Relaxed surfaces of FeGa7Ni24 (Pm-3m)

Miller indices refer to the conventional cell with roughly a = 7.1 Å. A slab's termination, or an adsorbate's site, needn't be the most stable one. Unless it was free, the lattice is the bulk crystal's, which may come from another functional.

A (111) slab (3 Fe, 21 Ga and 72 Ni atoms, net moment 39.9 μB), relaxed in r2SCAN with the first 32 atoms held:
96
Lattice="10.0016 0 0 5.0008 8.6616 0 0 0 24.3594" pbc="T T F"
Ga 0 0 11.163
Ni 2.502 0 11.163
Ga 5.001 0 11.163
Ni 7.499 0 11.163
Ni 1.251 2.167 11.163
Ni 3.757 2.169 11.173
Ni 6.245 2.169 11.173
Ni 8.75 2.167 11.163
Ga 2.5 4.331 11.163
Ni 5.001 4.324 11.173
Ga 7.501 4.331 11.163
Ni 10.002 4.338 11.153
Ni 3.75 6.495 11.163
Ni 6.252 6.495 11.163
Ni 8.758 6.493 11.153
Ni 11.246 6.493 11.153
Ni 1.251 0.722 13.206
Ni 3.757 0.732 13.205
Ni 6.245 0.732 13.205
Ni 8.75 0.722 13.206
Ni 2.513 2.887 13.205
Fe 5.001 2.887 13.205
Ni 7.489 2.887 13.205
Ga 10.002 2.887 13.205
Ni 3.757 5.042 13.205
Ni 6.245 5.042 13.205
Ni 8.75 5.052 13.203
Ni 11.253 5.052 13.203
Ni 5.001 7.217 13.206
Ga 7.501 7.218 13.205
Ni 10.002 7.219 13.203
Ga 12.502 7.218 13.205
Ga 5.001 2.887 6.986
Ga 10.002 2.885 6.985
Ga 7.5 7.219 6.985
Ga 12.503 7.219 6.985
Ni 1.249 0.721 7.148
Ni 8.753 0.721 7.148
Ni 8.752 5.053 7.146
Ni 11.251 5.053 7.146
Ni 5.001 7.22 7.148
Ni 10.002 7.217 7.146
Ni 3.753 0.72 7.152
Ni 6.248 0.72 7.152
Ni 2.5 2.89 7.152
Ni 7.502 2.89 7.152
Ni 3.748 5.051 7.152
Ni 6.254 5.051 7.152
Ni 5.001 1.454 9.123
Ni 10.002 1.456 9.119
Ni 3.759 3.604 9.123
Ni 6.242 3.604 9.123
Ni 8.768 3.617 9.121
Ni 11.235 3.617 9.121
Ni 7.517 5.785 9.121
Fe 10.002 5.774 9.135
Ni 12.486 5.785 9.121
Ni 6.261 7.934 9.119
Ni 8.75 7.921 9.121
Ni 11.253 7.921 9.121
Ni 13.742 7.934 9.119
Ga 2.498 1.442 9.151
Ga 7.504 1.442 9.151
Ga 5.001 5.777 9.151
Ga 2.505 1.446 15.218
Ni 5.001 1.44 15.239
Ga 7.496 1.446 15.218
Ni 3.748 3.611 15.239
Ni 6.254 3.611 15.239
Ni 8.743 3.617 15.247
Ni 11.26 3.617 15.247
Ga 5.001 5.769 15.218
Ni 7.504 5.763 15.247
Ga 10.002 5.774 15.22
Ni 12.499 5.763 15.247
Ni 8.762 7.943 15.247
Ni 11.241 7.943 15.247
Ni 10.002 1.43 15.263
Ni 6.24 7.946 15.263
Ni 13.764 7.946 15.263
Fe 0 0 17.245
Ni 2.488 -0.001 17.233
Ni 7.513 -0.001 17.233
Ni 1.244 2.155 17.233
Ni 3.752 2.166 17.226
Ni 6.249 2.166 17.226
Ni 8.758 2.155 17.233
Ni 5.001 4.329 17.226
Ni 10.002 4.324 17.229
Ni 3.756 6.507 17.233
Ni 6.246 6.507 17.233
Ni 8.745 6.5 17.229
Ni 11.258 6.5 17.229
Ga 7.503 4.332 17.38
Ga 12.5 4.332 17.38
Ga 10.002 8.66 17.38

A (100) slab (2 Fe, 14 Ga and 48 Ni atoms, net moment 24.5 μB), relaxed in r2SCAN with the first 32 atoms held:
64
Lattice="7.0722 0 0 0 7.0722 0 0 0 26.515" pbc="T T F"
Ni 1.759 0 10.596
Ni 5.313 0 10.596
Ni 0 1.759 10.596
Ni 3.536 1.767 10.603
Ni 1.767 3.536 10.603
Ni 5.305 3.536 10.603
Ni 0 5.313 10.596
Ni 3.536 5.305 10.603
Ga 0 0 12.373
Ga 3.536 0 12.373
Ni 1.767 1.767 12.373
Ni 5.305 1.767 12.373
Ga 0 3.536 12.373
Ga 3.536 3.536 12.373
Ni 1.767 5.305 12.373
Ni 5.305 5.305 12.373
Ni 1.759 0 14.15
Ni 5.313 0 14.15
Ni 0 1.759 14.15
Ni 3.536 1.767 14.142
Ni 1.767 3.536 14.142
Ni 5.305 3.536 14.142
Ni 0 5.313 14.15
Ni 3.536 5.305 14.142
Fe 0 0 15.909
Ga 3.536 0 15.909
Ni 1.759 1.759 15.909
Ni 5.313 1.759 15.909
Ga 0 3.536 15.909
Ga 3.536 3.536 15.909
Ni 1.759 5.313 15.909
Ni 5.313 5.313 15.909
Ni 1.766 0 7.14
Ni 5.306 0 7.14
Ni 0 1.766 7.14
Ni 0 5.306 7.14
Ni 3.536 1.773 7.155
Ni 1.773 3.536 7.155
Ni 5.299 3.536 7.155
Ni 3.536 5.299 7.155
Fe 0 0 8.814
Ni 1.757 1.757 8.827
Ni 5.315 1.757 8.827
Ni 1.757 5.315 8.827
Ni 5.315 5.315 8.827
Ga 3.536 0 8.854
Ga 0 3.536 8.854
Ga 3.536 3.536 8.865
Ni 1.764 0 17.651
Ni 5.308 0 17.651
Ni 0 1.764 17.651
Ni 3.536 1.766 17.663
Ni 1.766 3.536 17.663
Ni 5.306 3.536 17.663
Ni 0 5.308 17.651
Ni 3.536 5.306 17.663
Ga 0 0 19.397
Ga 3.536 0 19.418
Ni 1.765 1.765 19.368
Ni 5.307 1.765 19.368
Ga 0 3.536 19.418
Ga 3.536 3.536 19.418
Ni 1.765 5.307 19.368
Ni 5.307 5.307 19.368

A (110) slab (3 Fe, 21 Ga and 72 Ni atoms, net moment 39.4 μB), relaxed in r2SCAN with the first 40 atoms held:
96
Lattice="7.0722 0 0 0 10.0016 0 0 0 29.1566" pbc="T T F"
Ni 0 0 12.095
Ni 3.536 0 12.085
Ga 0 2.5 12.083
Ga 3.536 2.5 12.083
Ni 0 5.001 12.071
Ni 3.536 5.001 12.081
Ga 0 7.501 12.083
Ga 3.536 7.501 12.083
Ni 1.759 1.244 13.339
Ni 5.313 1.244 13.339
Ni 1.767 3.75 13.332
Ni 5.305 3.75 13.332
Ni 1.767 6.252 13.332
Ni 5.305 6.252 13.332
Ni 1.759 8.758 13.339
Ni 5.313 8.758 13.339
Fe 0 0 14.583
Ga 3.536 0 14.583
Ni 0 2.488 14.583
Ni 3.536 2.498 14.583
Ga 0 5.001 14.583
Ga 3.536 5.001 14.583
Ni 0 7.513 14.583
Ni 3.536 7.503 14.583
Ni 1.759 1.244 15.828
Ni 5.313 1.244 15.828
Ni 1.767 3.75 15.835
Ni 5.305 3.75 15.835
Ni 1.767 6.252 15.835
Ni 5.305 6.252 15.835
Ni 1.759 8.758 15.828
Ni 5.313 8.758 15.828
Ni 0 0 17.072
Ni 3.536 0 17.082
Ga 0 2.5 17.084
Ga 3.536 2.5 17.084
Ni 0 5.001 17.096
Ni 3.536 5.001 17.086
Ga 0 7.501 17.084
Ga 3.536 7.501 17.084
Ga 0 2.495 7.141
Ga 0 7.507 7.141
Ni 0 0 7.24
Ni 0 5.001 7.227
Ni 1.733 1.27 8.385
Ni 5.339 1.27 8.385
Ni 1.734 3.737 8.382
Ni 5.338 3.737 8.382
Ni 1.734 6.265 8.382
Ni 5.338 6.265 8.382
Ni 1.733 8.732 8.385
Ni 5.339 8.732 8.385
Ga 3.536 0 9.468
Ni 3.536 2.504 9.544
Ga 3.536 5.001 9.47
Ni 3.536 7.497 9.544
Ni 0 2.522 9.622
Fe 0 5.001 9.631
Ni 0 7.48 9.622
Ga 0 0 9.651
Ni 1.79 1.25 10.835
Ni 5.282 1.25 10.835
Ni 1.781 3.762 10.829
Ni 5.291 3.762 10.829
Ni 1.781 6.24 10.829
Ni 5.291 6.24 10.829
Ni 1.79 8.751 10.835
Ni 5.282 8.751 10.835
Ni 1.74 1.247 18.333
Ni 5.332 1.247 18.333
Ni 1.739 3.756 18.34
Ni 5.333 3.756 18.34
Ni 1.739 6.245 18.34
Ni 5.333 6.245 18.34
Ni 1.74 8.754 18.333
Ni 5.332 8.754 18.333
Ga 3.536 0 19.517
Ga 3.536 5.001 19.522
Ni 0 2.516 19.632
Ni 3.536 2.504 19.55
Fe 0 5.001 19.62
Ni 0 7.485 19.632
Ni 3.536 7.497 19.55
Ga 0 0 19.707
Ni 1.8 1.275 20.788
Ni 5.273 1.275 20.788
Ni 1.766 3.754 20.786
Ni 5.306 3.754 20.786
Ni 1.766 6.248 20.786
Ni 5.306 6.248 20.786
Ni 1.8 8.726 20.788
Ni 5.273 8.726 20.788
Ni 3.536 0 21.929
Ni 3.536 5.001 21.924
Ga 3.536 2.502 22.024
Ga 3.536 7.499 22.024
